Relaxed structures from a DFT study of a free-standing 4.97 nm thick (0001) film of Os (P63/mmc); 23 atomic layers

They can include metastable forms, forms that only their symmetry keeps from distorting, and reference structures, such as a clean host or a free molecule. Many lattices were held, and may come from another functional.

A film (23 Os atoms), relaxed in PBEsol:
23
Lattice="2.7405 0 0 1.3703 2.3734 0 0 0 62.5" pbc="T T F"
Os 1.37 0.791 7.64
Os 2.741 1.582 9.708
Os 1.37 0.791 11.859
Os 2.741 1.582 14.036
Os 1.37 0.791 16.18
Os 2.741 1.582 18.327
Os 1.37 0.791 20.486
Os 2.741 1.582 22.639
Os 1.37 0.791 24.789
Os 2.741 1.582 26.942
Os 1.37 0.791 29.098
Os 2.741 1.582 31.25
Os 1.37 0.791 33.402
Os 2.741 1.582 35.558
Os 1.37 0.791 37.711
Os 2.741 1.582 39.861
Os 1.37 0.791 42.014
Os 2.741 1.582 44.173
Os 1.37 0.791 46.32
Os 2.741 1.582 48.464
Os 1.37 0.791 50.641
Os 2.741 1.582 52.792
Os 1.37 0.791 54.86

A film (23 Os atoms), relaxed in r2SCAN:
23
Lattice="2.7405 0 0 1.3703 2.3734 0 0 0 62.5" pbc="T T F"
Os 1.37 0.791 7.561
Os 2.741 1.582 9.638
Os 1.37 0.791 11.797
Os 2.741 1.582 13.978
Os 1.37 0.791 16.13
Os 2.741 1.582 18.284
Os 1.37 0.791 20.451
Os 2.741 1.582 22.61
Os 1.37 0.791 24.768
Os 2.741 1.582 26.93
Os 1.37 0.791 29.09
Os 2.741 1.582 31.25
Os 1.37 0.791 33.41
Os 2.741 1.582 35.57
Os 1.37 0.791 37.732
Os 2.741 1.582 39.89
Os 1.37 0.791 42.049
Os 2.741 1.582 44.216
Os 1.37 0.791 46.37
Os 2.741 1.582 48.522
Os 1.37 0.791 50.703
Os 2.741 1.582 52.862
Os 1.37 0.791 54.939
